Relaxed structures: I4/mmm In(101) on Fm-3m Be2C(111)

7 cells of In(101) on 9 of Be2C(111), with [12-1] along [10-1]; the film is strained by +4.9% and +4.2% in the plane and −7.7% along its normal. The learned potential PET-MAD placed the film on the substrate, for up to three pairs of terminations. DFT then relaxed up to 6 Å on each side of the interface, with the rest of the substrate held and the rest of the film rigid, and the same atoms of each slab alone.

The interface (Be144C72In35), relaxed in r2SCAN+rVV10:
251
Lattice="9.1749 0 0 -4.5874 7.9457 0 0 0 44.8" pbc="T T F"
Be 1.529 0.885 6.878
Be 4.588 0.885 6.878
Be 7.646 0.885 6.878
Be 0 3.534 6.878
Be 3.059 3.534 6.878
Be 6.117 3.534 6.878
Be -1.529 6.182 6.878
Be 1.53 6.182 6.878
Be 4.588 6.182 6.878
C 0.001 1.766 7.35
C 3.06 1.766 7.35
C 6.118 1.766 7.35
C -1.528 4.415 7.35
C 1.531 4.415 7.35
C 4.589 4.415 7.35
C -3.057 7.064 7.35
C 0.001 7.064 7.35
C 3.06 7.064 7.35
Be 0.001 0.002 7.972
Be 3.059 0.002 7.972
Be 6.118 0.002 7.972
Be -1.528 2.65 7.972
Be 1.53 2.65 7.972
Be 4.588 2.65 7.972
Be -3.057 5.299 7.972
Be 0.001 5.299 7.972
Be 3.059 5.299 7.972
Be 0.001 1.767 9.227
Be 3.059 1.767 9.227
Be 6.118 1.767 9.227
Be -1.528 4.415 9.227
Be 1.53 4.415 9.227
Be 4.589 4.415 9.227
Be -3.057 7.064 9.227
Be 0.001 7.064 9.227
Be 3.059 7.064 9.227
C 0 0.001 9.863
C 3.058 0.001 9.863
C 6.117 0.001 9.863
C -1.529 2.649 9.863
C 1.529 2.649 9.863
C 4.588 2.649 9.863
C -3.058 5.298 9.863
C 0 5.298 9.863
C 3.058 5.298 9.863
Be 1.53 0.883 10.472
Be 4.588 0.883 10.472
Be 7.646 0.883 10.472
Be 0 3.532 10.472
Be 3.059 3.532 10.472
Be 6.117 3.532 10.472
Be -1.529 6.181 10.472
Be 1.53 6.181 10.472
Be 4.588 6.181 10.472
Be 0 0 11.714
Be 3.058 0 11.714
Be 6.117 0 11.714
Be -1.529 2.649 11.714
Be 1.529 2.649 11.714
Be 4.587 2.649 11.714
Be -3.058 5.297 11.714
Be 0 5.297 11.714
Be 3.058 5.297 11.714
C 1.529 0.883 12.338
C 4.587 0.883 12.338
C 7.646 0.883 12.338
C 0 3.531 12.338
C 3.058 3.531 12.338
C 6.117 3.531 12.338
C -1.529 6.18 12.338
C 1.529 6.18 12.338
C 4.587 6.18 12.338
Be 0 1.766 12.963
Be 3.058 1.766 12.963
Be 6.117 1.766 12.963
Be -1.529 4.414 12.963
Be 1.529 4.414 12.963
Be 4.587 4.414 12.963
Be -3.058 7.063 12.963
Be 0 7.063 12.963
Be 3.058 7.063 12.963
Be 1.529 0.883 14.211
Be 4.587 0.883 14.211
Be 7.646 0.883 14.211
Be 0 3.531 14.211
Be 3.058 3.531 14.211
Be 6.117 3.531 14.211
Be -1.529 6.18 14.211
Be 1.529 6.18 14.211
Be 4.587 6.18 14.211
C 0 1.766 14.835
C 3.058 1.766 14.835
C 6.117 1.766 14.835
C -1.529 4.414 14.835
C 1.529 4.414 14.835
C 4.587 4.414 14.835
C -3.058 7.063 14.835
C 0 7.063 14.835
C 3.058 7.063 14.835
Be 0 0 15.46
Be 3.058 0 15.46
Be 6.117 0 15.46
Be -1.529 2.649 15.46
Be 1.529 2.649 15.46
Be 4.587 2.649 15.46
Be -3.058 5.297 15.46
Be 0 5.297 15.46
Be 3.058 5.297 15.46
Be 0 1.766 16.708
Be 3.058 1.766 16.708
Be 6.117 1.766 16.708
Be -1.529 4.414 16.708
Be 1.529 4.414 16.708
Be 4.587 4.414 16.708
Be -3.058 7.063 16.708
Be 0 7.063 16.708
Be 3.058 7.063 16.708
C 0 0 17.332
C 3.058 0 17.332
C 6.117 0 17.332
C -1.529 2.649 17.332
C 1.529 2.649 17.332
C 4.587 2.649 17.332
C -3.058 5.297 17.332
C 0 5.297 17.332
C 3.058 5.297 17.332
Be 1.529 0.883 17.957
Be 4.587 0.883 17.957
Be 7.646 0.883 17.957
Be 0 3.531 17.957
Be 3.058 3.531 17.957
Be 6.117 3.531 17.957
Be -1.529 6.18 17.957
Be 1.529 6.18 17.957
Be 4.587 6.18 17.957
Be 0 0 19.205
Be 3.058 0 19.205
Be 6.117 0 19.205
Be -1.529 2.649 19.205
Be 1.529 2.649 19.205
Be 4.587 2.649 19.205
Be -3.058 5.297 19.205
Be 0 5.297 19.205
Be 3.058 5.297 19.205
C 1.529 0.883 19.83
C 4.587 0.883 19.83
C 7.646 0.883 19.83
C 0 3.531 19.83
C 3.058 3.531 19.83
C 6.117 3.531 19.83
C -1.529 6.18 19.83
C 1.529 6.18 19.83
C 4.587 6.18 19.83
Be 0 1.766 20.454
Be 3.058 1.766 20.454
Be 6.117 1.766 20.454
Be -1.529 4.414 20.454
Be 1.529 4.414 20.454
Be 4.587 4.414 20.454
Be -3.058 7.063 20.454
Be 0 7.063 20.454
Be 3.058 7.063 20.454
Be 1.529 0.881 21.706
Be 4.589 0.881 21.706
Be 7.647 0.878 21.699
Be 0.003 3.529 21.701
Be 3.06 3.53 21.706
Be 6.115 3.529 21.701
Be -1.528 6.18 21.701
Be 1.533 6.18 21.699
Be 4.586 6.179 21.699
C 0.002 1.768 22.327
C 3.059 1.763 22.34
C 6.119 1.766 22.325
C -1.527 4.411 22.329
C 1.528 4.41 22.325
C 4.591 4.41 22.324
C -3.054 7.06 22.325
C -0.002 7.06 22.326
C 3.059 7.06 22.309
Be -1.527 2.644 22.93
Be 1.529 2.648 22.939
Be 4.59 2.647 22.941
Be 0.003 5.296 22.933
Be 3.06 5.295 22.938
Be 6.116 5.295 22.933
Be -1.528 7.942 22.939
Be 1.531 7.942 22.938
Be 4.587 7.942 22.939
Be -0.006 1.749 24.233
Be 6.131 1.752 24.23
Be -1.529 4.41 24.225
Be 1.537 4.427 24.231
Be 4.586 4.422 24.228
Be -3.072 7.056 24.23
Be 0.019 7.054 24.232
Be 3.06 7.057 24.196
Be 3.057 1.762 24.262
C 4.595 2.646 24.849
C 7.649 2.641 24.849
C 0.005 5.294 24.842
C 3.062 5.298 24.811
C 6.116 5.295 24.838
C 1.535 7.937 24.811
C 4.582 7.935 24.808
C 1.529 2.65 24.858
C -1.528 7.937 24.86
Be 7.648 0.83 25.387
Be 1.493 0.854 25.407
Be 4.628 0.862 25.391
Be -0.002 3.535 25.372
Be 6.121 3.532 25.373
Be 3.06 3.564 25.394
Be -1.525 6.163 25.368
Be 1.568 6.194 25.391
Be 4.557 6.194 25.378
In 1.457 2.482 27.602
In 4.499 2.72 27.65
In -1.445 7.935 27.591
In 7.572 2.442 27.687
In 0.256 5.337 27.775
In 5.988 5.42 27.783
In 3.001 7.136 27.984
In 8.255 1.193 30.517
In 1.738 3.511 30.493
In -1.615 4.56 30.487
In 4.29 5.628 30.487
In 0.861 6.888 30.535
In 2.243 0.089 30.558
In 4.981 2.223 30.594
In 6.129 0.745 33.115
In 2.852 1.88 33.115
In -0.424 3.015 33.115
In 5.474 4.15 33.115
In 2.197 5.285 33.115
In -1.08 6.421 33.115
In -4.357 7.556 33.115
In 4.152 0.373 35.579
In 0.876 1.508 35.579
In 6.774 2.643 35.579
In 3.497 3.778 35.579
In 0.22 4.913 35.579
In -3.057 6.049 35.579
In 2.841 7.184 35.579
In 2.18 0.008 38.168
In 8.078 1.143 38.168
In 4.801 2.278 38.168
In 1.525 3.413 38.168
In -1.752 4.549 38.168
In 4.146 5.684 38.168
In 0.869 6.819 38.168

The strained slab of I4/mmm In(101) alone (In35), relaxed in r2SCAN+rVV10:
35
Lattice="9.1749 0 0 -4.5874 7.9457 0 0 0 24" pbc="T T F"
In 4.412 0.125 6.935
In 1.136 1.261 6.934
In 7.034 2.396 6.935
In 3.757 3.531 6.934
In 0.481 4.666 6.934
In -2.797 5.801 6.934
In 3.102 6.936 6.934
In 8.308 1.048 9.492
In 5.031 2.183 9.492
In 1.755 3.318 9.492
In -1.522 4.453 9.492
In 4.376 5.588 9.492
In 1.099 6.723 9.492
In -2.178 7.858 9.492
In 6.292 0.677 11.997
In 3.015 1.812 11.997
In -0.262 2.947 11.997
In 5.636 4.082 11.997
In 2.36 5.218 11.997
In -0.917 6.353 11.997
In -4.194 7.488 11.997
In 4.315 0.305 14.461
In 1.038 1.44 14.461
In 6.936 2.575 14.461
In 3.66 3.711 14.461
In 0.383 4.846 14.461
In -2.894 5.981 14.461
In 3.004 7.116 14.461
In 8.241 1.075 17.05
In 4.964 2.211 17.05
In 1.687 3.346 17.05
In -1.589 4.481 17.05
In 4.309 5.616 17.05
In 1.032 6.751 17.05
In -2.245 7.886 17.05
